Relaxed crystal structures

Li2CoCrS4 (C2/m), relaxed in r2SCAN:
{"group": "C2/m", "cell": {"a": 13.179, "b": 3.418, "c": 5.947, "beta": 116.35}, "sites": [["Li", "4i", 0.248, 0, 0.2395], ["Co", "2a", 0, 0, 0], ["Cr", "2d", 0, 0.5, 0.5], ["S", "4i", 0.11, 0, 0.7851], ["S", "4i", 0.395, 0, 0.7394]]}

CoCrO4 (Cmcm), relaxed in r2SCAN:
{"group": "Cmcm", "cell": {"a": 5.489, "b": 8.158, "c": 6.215}, "sites": [["Co", "4a", 0, 0, 0], ["Cr", "4c", 0, 0.3577, 0.25], ["O", "8f", 0, 0.2418, 0.0395], ["O", "8g", 0.2552, 0.4752, 0.25]]}

La2CoCrO6 (P21/c), relaxed in r2SCAN:
{"group": "P2_1/n", "cell": {"a": 5.47, "b": 5.426, "c": 7.692, "beta": 90.09}, "sites": [["La", "4e", 0.996, 0.0203, 0.2505], ["Co", "2b", 0.5, 0, 0], ["Cr", "2c", 0, 0.5, 0], ["O", "4e", 0.0634, 0.4942, 0.2527], ["O", "4e", 0.7229, 0.2722, 0.0337], ["O", "4e", 0.7288, 0.277, 0.466]]}

La2CoCrO6 (P21/c), relaxed in HSE06:
{"group": "P2_1/n", "cell": {"a": 5.448, "b": 5.41, "c": 7.666, "beta": 90.11}, "sites": [["La", "4e", 0.9954, 0.0207, 0.2505], ["Co", "2b", 0.5, 0, 0], ["Cr", "2c", 0, 0.5, 0], ["O", "4e", 0.0645, 0.4931, 0.2534], ["O", "4e", 0.7231, 0.2704, 0.0346], ["O", "4e", 0.7307, 0.2765, 0.4652]]}

Y2CoCrO6 (P21/c), relaxed in r2SCAN:
{"group": "P2_1/n", "cell": {"a": 5.189, "b": 5.478, "c": 7.45, "beta": 90.27}, "sites": [["Y", "4e", 0.9819, 0.0688, 0.2504], ["Co", "2b", 0.5, 0, 0], ["Cr", "2c", 0, 0.5, 0], ["O", "4e", 0.1007, 0.4694, 0.2533], ["O", "4e", 0.6918, 0.2987, 0.0516], ["O", "4e", 0.6973, 0.3032, 0.4489]]}

Nd2CoCrO6 (P21/c), relaxed in r2SCAN:
{"group": "P2_1/n", "cell": {"a": 5.388, "b": 5.429, "c": 7.631, "beta": 90.14}, "sites": [["Nd", "4e", 0.991, 0.0416, 0.2505], ["Co", "2b", 0.5, 0, 0], ["Cr", "2c", 0, 0.5, 0], ["O", "4e", 0.0748, 0.4871, 0.2529], ["O", "4e", 0.7112, 0.2833, 0.0402], ["O", "4e", 0.717, 0.2882, 0.4599]]}

Bi2CoCrO6 (R3), relaxed in r2SCAN:
{"group": "R3", "cell": {"a": 5.465, "c": 13.34}, "sites": [["Bi", "3a", 0, 0, 0], ["Bi", "3a", 0, 0, 0.5012], ["Co", "3a", 0, 0, 0.225], ["Cr", "3a", 0, 0, 0.7281], ["O", "9b", 0.4424, 0.0125, 0.9652], ["O", "9b", 0.9798, 0.5536, 0.4672]]}

CoCrAs2S2 (P21), relaxed in r2SCAN:
{"group": "P2_1", "cell": {"a": 5.778, "b": 5.736, "c": 5.765, "beta": 89.73}, "sites": [["Co", "2a", 0.0056, 0, 0.7433], ["Cr", "2a", 0.5094, -0.0012, 0.2657], ["As", "2a", 0.3694, 0.3929, 0.1381], ["As", "2a", 0.8928, 0.3778, 0.8736], ["S", "2a", 0.6235, 0.6069, 0.3554], ["S", "2a", 0.1014, 0.6211, 0.6258]]}

CoCrO3 (R3c), relaxed in r2SCAN:
{"group": "R3c", "cell": {"a": 4.862, "c": 13.257}, "sites": [["Cr", "6a", 0, 0, 0.349], ["Co", "6a", 0, 0, 0.1531], ["O", "18b", 0.2991, -0.0097, 0.2494]]}

La2CoCrO6 (R-3), relaxed in r2SCAN:
{"group": "R-3", "cell": {"a": 5.478, "c": 13.14}, "sites": [["La", "6c", 0, 0, 0.2493], ["Co", "3a", 0, 0, 0], ["Cr", "3b", 0, 0, 0.5], ["O", "18f", 0.5595, 0.0042, 0.2507]]}

CoCrO4 (I41md), relaxed in r2SCAN:
{"group": "I4_1md", "cell": {"a": 6.121, "c": 5.723}, "sites": [["Co", "4a", 0, 0, 0], ["Cr", "4a", 0, 0, 0.4991], ["O", "8b", 0, 0.303, -0.0006], ["O", "8b", 0, 0.3045, 0.4964]]}

LiCoCrO4 (P4122), relaxed in r2SCAN:
{"group": "P4_122", "cell": {"a": 5.704, "c": 7.994}, "sites": [["Co", "4a", 0, 0.2502, 0], ["Cr", "4b", 0.5, 0.2461, 0], ["Li", "4c", 0.2444, 0.2444, 0.375], ["O", "8d", 0.972, 0.2458, 0.2367], ["O", "8d", 0.525, 0.2465, 0.2394]]}

LiCoCrO4 (P41), relaxed in r2SCAN:
{"group": "P4_1", "cell": {"a": 5.7, "c": 8.002}, "sites": [["Co", "4a", -0.0029, 0.2485, 0], ["Cr", "4a", 0.4967, 0.2433, 0.0011], ["Li", "4a", 0.246, 0.2475, 0.3758], ["O", "4a", 0.2389, 0.4775, 0.9868], ["O", "4a", 0.7447, 0.4698, 0.009], ["O", "4a", 0.2438, 0.0283, 0.9883], ["O", "4a", 0.7539, 0.0225, 0.0149]]}

Sm2CoCrO6 (P21/c), relaxed in r2SCAN:
{"group": "P2_1/n", "cell": {"a": 5.303, "b": 5.458, "c": 7.562, "beta": 90.17}, "sites": [["Sm", "4e", 0.987, 0.0553, 0.2504], ["Co", "2b", 0.5, 0, 0], ["Cr", "2c", 0, 0.5, 0], ["O", "4e", 0.0844, 0.4806, 0.253], ["O", "4e", 0.7021, 0.291, 0.0446], ["O", "4e", 0.7076, 0.2958, 0.4557]]}

Sm2CoCrO6 (P21/m), relaxed in r2SCAN:
{"group": "P2_1/m", "cell": {"a": 5.458, "b": 7.57, "c": 5.303, "beta": 89.87}, "sites": [["Sm", "2e", 0.053, 0.25, 0.9834], ["Sm", "2e", 0.5581, 0.25, 0.5103], ["Co", "2c", 0, 0, 0.5], ["Cr", "2b", 0.5, 0, 0], ["O", "2e", 0.4814, 0.25, 0.0806], ["O", "2e", 0.98, 0.25, 0.4105], ["O", "4f", 0.2906, 0.0443, 0.7012], ["O", "4f", 0.7958, 0.045, 0.7911]]}
